Relaxed structures: ScOBr on GeS

In the stack, the two sheets are strained by up to about 3% to share a cell.

The stack (Br14Ge12O14S12Sc14), relaxed in r2SCAN+rVV10:
66
Lattice="8.5466 0 0 0.8336 11.4511 0 0 0 25.8506" pbc="T T F"
Ge 5.973 0.672 7.008
Ge 0.419 2.581 7.007
Ge 3.399 4.488 6.994
Ge 6.391 6.403 7.003
Ge 0.827 8.309 7.004
Ge 3.82 10.218 7.011
S 8.343 0.279 7.298
S 2.785 2.183 7.308
S 5.773 4.095 7.263
S 8.757 6.005 7.304
S 3.199 7.914 7.286
S 6.187 9.821 7.315
S 5.568 1.236 9.316
S 8.552 3.139 9.316
S 2.998 5.038 9.298
S 5.975 6.955 9.318
S 8.968 8.866 9.317
S 3.409 10.775 9.327
Ge 3.198 1.631 9.62
Ge 6.175 3.553 9.567
Ge 0.628 5.441 9.611
Ge 3.598 7.347 9.59
Ge 6.599 9.258 9.624
Ge 1.036 11.177 9.609
Br 4.583 0.169 13.026
Br 1.031 1.809 13.025
Br 6.045 3.435 13.05
Br 2.502 5.078 13.027
Br 7.496 6.717 13.026
Br 3.963 8.359 13.039
Br 8.959 9.982 13.031
Sc 0.31 0.171 15.002
Sc 5.311 1.801 15.009
Sc 1.768 3.441 15.002
Sc 6.773 5.083 15.008
Sc 3.228 6.716 15.005
Sc 8.23 8.348 15.005
Sc 4.688 9.987 15.007
O 7.085 0.987 15.681
O 3.54 2.623 15.679
O 8.544 4.261 15.678
O 4.999 5.896 15.68
O 1.456 7.532 15.679
O 6.459 9.169 15.681
O 2.915 10.805 15.679
O 4.583 0.17 16.21
O 1.04 1.807 16.206
O 6.042 3.442 16.21
O 2.498 5.077 16.206
O 7.501 6.715 16.209
O 3.957 8.35 16.211
O 8.961 9.986 16.207
Sc 2.811 0.99 16.884
Sc 7.814 2.624 16.882
Sc 4.27 4.259 16.882
Sc 0.727 5.894 16.883
Sc 5.727 7.532 16.885
Sc 2.184 9.17 16.884
Sc 7.191 10.804 16.885
Br 7.086 0.988 18.854
Br 3.54 2.626 18.853
Br 8.545 4.259 18.853
Br 4.998 5.897 18.853
Br 1.454 7.533 18.853
Br 6.459 9.168 18.853
Br 2.918 10.804 18.853
